Relaxed crystal structures

AlSi3C3N (P3m1), relaxed in HSE06:
{"group": "P3m1", "cell": {"a": 3.079, "c": 10.056}, "sites": [["Al", "1a", 0, 0, 0.994], ["C", "1a", 0, 0, 0.1897], ["Si", "1b", "1/3", "2/3", 0.2489], ["C", "1b", "1/3", "2/3", 0.4396], ["Si", "1a", 0, 0, 0.4984], ["C", "1a", 0, 0, 0.6889], ["Si", "1c", "2/3", "1/3", 0.7481], ["N", "1c", "2/3", "1/3", 0.9249]]}

BeAl2Si2C4 (P63/mmc), relaxed in HSE06:
{"group": "P6_3/mmc", "cell": {"a": 3.119, "c": 21.602}, "sites": [["C", "2a", 0, 0, 0], ["Al", "4f", "1/3", "2/3", 0.0469], ["C", "4f", "1/3", "2/3", 0.1368], ["Si", "4e", 0, 0, 0.1657], ["C", "2b", 0, 0, 0.25], ["Be", "2c", "1/3", "2/3", 0.25]]}

LaSiCN (I212121), relaxed in HSE06:
{"group": "I2_12_12_1", "cell": {"a": 5.506, "b": 5.653, "c": 7.045}, "sites": [["La", "4c", 0, 0.25, 0.6153], ["Si", "4c", 0, 0.25, 0.125], ["C", "4a", 0.8492, 0, 0.25], ["N", "4b", 0.25, 0.109, 0]]}

LaSiCN (Cmce), relaxed in HSE06:
{"group": "Cmce", "cell": {"a": 5.457, "b": 11.151, "c": 7.341}, "sites": [["La", "8f", 0, 0.3269, 0.0663], ["Si", "8f", 0, 0.0552, 0.1406], ["C", "8f", 0, 0.11, 0.8996], ["N", "8e", 0.25, 0.1204, 0.25]]}

Be2SiC2 (P42/nmc), relaxed in HSE06:
{"group": "P4_2/nmc", "origin": 1, "cell": {"a": 3.036, "c": 8.814}, "sites": [["Si", "2a", 0, 0, 0], ["Be", "4c", 0, 0, 0.2715], ["C", "4d", 0, 0.5, 0.1289]]}

BeAl10Si5C4N12 (P3m1), relaxed in HSE06:
{"group": "P3m1", "cell": {"a": 6.144, "c": 9.884}, "sites": [["Be", "1a", 0, 0, 1.0033], ["Al", "3d", 0.5008, 0.4992, -0.0017], ["N", "1a", 0, 0, 0.1817], ["N", "3d", 0.5005, 0.4995, 0.1899], ["Al", "1b", "1/3", "2/3", 0.2481], ["Al", "3d", 0.8367, 0.1633, 0.2435], ["N", "1b", "1/3", "2/3", 0.4381], ["N", "3d", 0.8416, 0.1584, 0.4401], ["Si", "1a", 0, 0, 0.502], ["Al", "3d", 0.4979, 0.5021, 0.5036], ["C", "1a", 0, 0, 0.6926], ["C", "3d", 0.5003, 0.4997, 0.7043], ["Si", "1b", "1/3", "2/3", 0.7593], ["Si", "3d", 0.8341, 0.1659, 0.7615], ["N", "1b", "1/3", "2/3", 0.9408], ["N", "3d", 0.839, 0.161, 0.9412]]}

Al7Si16BC16N8 (P3m1), relaxed in HSE06:
{"group": "P3m1", "cell": {"a": 6.127, "c": 14.935}, "sites": [["Si", "1a", 0, 0, 0], ["Si", "3d", 0.4986, 0.5014, 0.003], ["C", "1a", 0, 0, 0.1274], ["C", "3d", 0.4914, 0.5086, 0.1301], ["B", "1b", "1/3", "2/3", 0.166], ["Si", "3d", 0.8326, 0.1674, 0.1643], ["N", "1b", "1/3", "2/3", 0.2768], ["N", "3d", 0.8332, 0.1668, 0.2855], ["Al", "1a", 0, 0, 0.3255], ["Al", "3d", 0.4961, 0.5039, 0.3215], ["N", "1a", 0, 0, 0.4491], ["N", "3d", 0.4913, 0.5087, 0.4498], ["Si", "1b", "1/3", "2/3", 0.4938], ["Al", "3d", 0.8356, 0.1644, 0.4948], ["C", "1b", "1/3", "2/3", 0.6193], ["C", "3d", 0.8334, 0.1666, 0.6256], ["Si", "1a", 0, 0, 0.6662], ["Si", "3d", 0.5011, 0.4989, 0.665], ["C", "1a", 0, 0, 0.7928], ["C", "3d", 0.4993, 0.5007, 0.7918], ["Si", "1c", "2/3", "1/3", 0.8339], ["Si", "3d", 0.1668, 0.8332, 0.8338], ["C", "1c", "2/3", "1/3", 0.9621], ["C", "3d", 0.1669, 0.8331, 0.9604]]}

Al7Si28BC28N8 (P3m1), relaxed in HSE06:
{"group": "P3m1", "cell": {"a": 6.133, "c": 22.479}, "sites": [["Si", "1a", 0, 0, 0], ["Si", "3d", 0.4986, 0.5014, 0.002], ["C", "1a", 0, 0, 0.0846], ["C", "3d", 0.4913, 0.5087, 0.0864], ["B", "1b", "1/3", "2/3", 0.1104], ["Si", "3d", 0.8326, 0.1674, 0.1092], ["N", "1b", "1/3", "2/3", 0.1839], ["N", "3d", 0.8333, 0.1667, 0.1896], ["Al", "1a", 0, 0, 0.2163], ["Al", "3d", 0.496, 0.504, 0.2136], ["N", "1a", 0, 0, 0.2983], ["N", "3d", 0.4913, 0.5087, 0.2988], ["Si", "1b", "1/3", "2/3", 0.3281], ["Al", "3d", 0.8356, 0.1644, 0.3288], ["C", "1b", "1/3", "2/3", 0.4113], ["C", "3d", 0.8334, 0.1666, 0.4156], ["Si", "1a", 0, 0, 0.4427], ["Si", "3d", 0.501, 0.499, 0.442], ["C", "1a", 0, 0, 0.5269], ["C", "3d", 0.4992, 0.5008, 0.5264], ["Si", "1b", "1/3", "2/3", 0.5544], ["Si", "3d", 0.8335, 0.1665, 0.5539], ["C", "1b", "1/3", "2/3", 0.6383], ["C", "3d", 0.8332, 0.1668, 0.638], ["Si", "1c", "2/3", "1/3", 0.6659], ["Si", "3d", 0.1666, 0.8334, 0.6659], ["C", "1c", "2/3", "1/3", 0.7502], ["C", "3d", 0.1666, 0.8334, 0.7502], ["Si", "1b", "1/3", "2/3", 0.7777], ["Si", "3d", 0.8332, 0.1668, 0.778], ["C", "1b", "1/3", "2/3", 0.862], ["C", "3d", 0.8331, 0.1669, 0.8623], ["Si", "1c", "2/3", "1/3", 0.8904], ["Si", "3d", 0.1668, 0.8332, 0.8895], ["C", "1c", "2/3", "1/3", 0.9751], ["C", "3d", 0.1669, 0.8331, 0.9734]]}
